Relaxed structures: P21212 As2SO6(001) on Pnma Ca2Ge(001)

2 cells of As2SO6(001) on 3 of Ca2Ge(001), with [100] along [010]; the film is strained by +4.5% and −0.5% in the plane and −0.4% along its normal. The learned potential PET-MAD placed the film on the substrate, for up to three pairs of terminations. DFT then relaxed up to 6 Å on each side of the interface, with the rest of the substrate held and the rest of the film rigid, and the same atoms of each slab alone.

The interface (As32Ca60Ge30O96S16), relaxed in r2SCAN+rVV10:
234
Lattice="4.8228 0 0 0 22.8464 0 0 0 53.76" pbc="T T F"
Ca 3.617 3.532 6.768
Ca 3.617 11.148 6.768
Ca 3.617 18.763 6.768
Ge 1.203 1.95 7.427
Ca 1.197 6.615 7.426
Ge 1.203 9.566 7.427
Ca 1.197 14.23 7.426
Ge 1.203 17.181 7.427
Ca 1.197 21.846 7.426
Ca 3.615 1.082 8.929
Ca 3.615 8.698 8.929
Ca 3.615 16.313 8.929
Ge 3.609 5.694 9.052
Ge 3.609 13.31 9.052
Ge 3.609 20.925 9.052
Ca 1.204 3.701 9.818
Ca 1.204 11.317 9.818
Ca 1.204 18.932 9.818
Ca 1.208 7.516 11.097
Ca 1.208 15.131 11.097
Ca 1.208 22.747 11.097
Ge 3.617 1.931 11.777
Ge 3.617 9.546 11.777
Ge 3.617 17.162 11.777
Ca 3.617 4.983 12.018
Ca 3.617 12.598 12.018
Ca 3.617 20.214 12.018
Ca 1.206 2.633 13.391
Ca 1.206 10.248 13.391
Ca 1.206 17.864 13.391
Ge 1.206 5.685 13.632
Ge 1.206 13.3 13.632
Ge 1.206 20.916 13.632
Ca 3.617 0.141 14.309
Ca 3.617 7.756 14.309
Ca 3.617 15.371 14.309
Ca 3.617 3.948 15.599
Ca 3.617 11.564 15.599
Ca 3.617 19.179 15.599
Ge 1.206 1.877 16.276
Ge 1.206 9.493 16.276
Ge 1.206 17.108 16.276
Ca 1.206 6.441 16.517
Ca 1.206 14.056 16.517
Ca 1.206 21.672 16.517
Ca 3.617 1.175 17.89
Ca 3.617 8.79 17.89
Ca 3.617 16.406 17.89
Ge 3.617 5.738 18.131
Ge 3.617 13.354 18.131
Ge 3.617 20.969 18.131
Ca 1.206 3.667 18.808
Ca 1.206 11.283 18.808
Ca 1.206 18.898 18.808
Ca 1.206 7.475 20.098
Ca 1.206 15.09 20.098
Ca 1.206 22.706 20.098
Ge 3.617 1.931 20.775
Ge 3.617 9.546 20.775
Ge 3.617 17.162 20.775
Ca 3.617 4.983 21.016
Ca 3.617 12.598 21.016
Ca 3.617 20.214 21.016
Ca 1.206 2.633 22.389
Ca 1.206 10.248 22.389
Ca 1.206 17.864 22.389
Ge 1.206 5.685 22.63
Ge 1.206 13.3 22.63
Ge 1.206 20.916 22.63
Ca 3.608 0.134 23.342
Ca 3.603 15.351 23.324
Ca 3.638 7.692 23.354
Ca 3.586 3.626 24.58
Ca 3.59 11.131 24.704
Ca 3.587 19.219 24.659
Ge 1.131 2.049 25.181
Ge 1.156 9.161 25.232
Ge 1.181 17.075 25.425
Ca 1.277 5.963 25.461
Ca 1.161 13.969 25.512
Ca 1.161 22.098 25.658
Ge 3.55 13.052 26.874
Ge 3.564 20.93 26.969
Ca 3.459 8.293 27.08
Ca 3.591 16.225 27.09
Ge 3.682 5.155 27.18
Ca 1.159 19.267 27.799
Ca 0.419 2.671 28.041
Ca 1.034 11.074 28.086
As 3.49 0.151 28.232
As 0.618 6.445 28.183
O 3.777 9.953 28.651
O 0.442 0.502 28.976
As 3.758 13.609 29.153
O 2.985 7.823 29.386
O 1.942 3.251 29.63
O 0.622 12.862 29.561
O 1.016 20.596 29.676
S 3.103 9.238 29.827
O 0.324 18.352 29.794
O 1.75 9.819 29.944
O 2.836 22.759 29.952
O 0.604 6.254 30.094
O 2.994 12.262 30.196
Ca 3.061 5.296 30.287
O 4.535 3.333 30.457
As 1.187 22.767 30.511
S 0.469 19.592 30.635
S 1.118 3.14 30.888
O 3.893 9.339 31.044
As 4.473 16.312 31.035
As 1.488 12.401 31.08
O 2.845 17.003 31.186
O 4.111 19.996 31.312
O 1.283 1.765 31.451
As 0.284 7.283 31.639
O 1.836 14.22 31.583
O 1.606 19.355 31.629
O 1.594 4.124 31.847
O 3.723 6.514 32.066
O 4.145 14.76 32.109
O 0.421 17.118 32.412
As 2.034 17.822 32.604
S 2.833 14.34 32.763
O 3.063 13.037 33.319
O 2.353 15.377 33.638
O 1.123 9.632 34.645
O 0.003 18.899 34.637
O 0.002 7.469 34.651
O 1.127 21.069 34.66
S 0.561 8.559 35.425
S 0.561 19.982 35.425
As 1.699 0.635 35.485
As 4.211 5.067 35.483
As 1.699 12.058 35.485
As 4.211 16.49 35.483
O 3.363 0.109 35.784
O 2.549 5.606 35.788
O 3.363 11.532 35.784
O 2.549 17.029 35.788
O 1.85 2.327 36.397
O 4.037 3.363 36.379
O 1.649 8.039 36.356
O 4.295 9.062 36.368
O 1.85 13.75 36.397
O 4.037 14.786 36.379
O 1.649 19.462 36.356
O 4.295 20.485 36.368
O 0.129 5.812 36.947
O 0.952 11.308 36.938
O 0.129 17.235 36.947
O 0.952 22.731 36.938
As 1.793 6.338 37.249
As 4.112 10.776 37.236
As 1.793 17.761 37.249
As 4.112 22.2 37.236
S 2.944 2.856 37.323
S 2.944 14.279 37.323
O 3.503 1.752 38.086
O 2.384 3.931 38.106
O 3.503 13.175 38.086
O 2.384 15.354 38.106
O 4.821 7.488 39.293
O 1.112 9.642 39.283
O 4.821 18.911 39.293
O 1.112 21.065 39.283
As 1.699 0.635 40.133
As 4.211 5.067 40.131
S 0.561 8.559 40.072
As 1.699 12.058 40.133
As 4.211 16.49 40.131
S 0.561 19.982 40.072
O 3.363 0.109 40.431
O 2.549 5.606 40.435
O 3.363 11.532 40.431
O 2.549 17.029 40.435
O 1.85 2.327 41.044
O 4.037 3.363 41.026
O 1.649 8.039 41.003
O 4.295 9.062 41.016
O 1.85 13.75 41.044
O 4.037 14.786 41.026
O 1.649 19.462 41.003
O 4.295 20.485 41.016
O 0.129 5.812 41.595
O 0.952 11.308 41.586
O 0.129 17.235 41.595
O 0.952 22.731 41.586
As 1.793 6.338 41.896
As 4.112 10.776 41.884
As 1.793 17.761 41.896
As 4.112 22.2 41.884
S 2.944 2.856 41.97
S 2.944 14.279 41.97
O 2.374 3.938 42.739
O 2.374 15.361 42.739
O 3.516 1.786 42.758
O 3.516 13.209 42.758
O 4.77 7.495 44.061
O 1.071 9.646 44.059
O 4.77 18.918 44.061
O 1.071 21.07 44.059
S 0.521 8.563 44.846
S 0.521 19.987 44.846
As 1.598 0.66 44.873
As 4.277 5.025 44.87
As 1.598 12.084 44.873
As 4.277 16.449 44.87
O 2.627 5.622 45.139
O 2.627 17.045 45.139
O 3.241 0.054 45.156
O 3.241 11.477 45.156
O 1.844 2.356 45.692
O 4.048 3.341 45.705
O 1.844 13.779 45.692
O 4.048 14.764 45.705
O 1.637 8.039 45.75
O 4.271 9.072 45.811
O 1.637 19.462 45.75
O 4.271 20.495 45.811
O 0.219 5.752 46.331
O 0.836 11.368 46.342
O 0.219 17.175 46.331
O 0.836 22.791 46.342
As 1.868 6.303 46.601
As 4.009 10.825 46.626
As 1.868 17.727 46.601
As 4.009 22.248 46.626
S 2.941 2.846 46.653
S 2.941 14.27 46.653
O 3.488 1.754 47.41
O 2.388 3.937 47.405
O 3.488 13.177 47.41
O 2.388 15.361 47.405
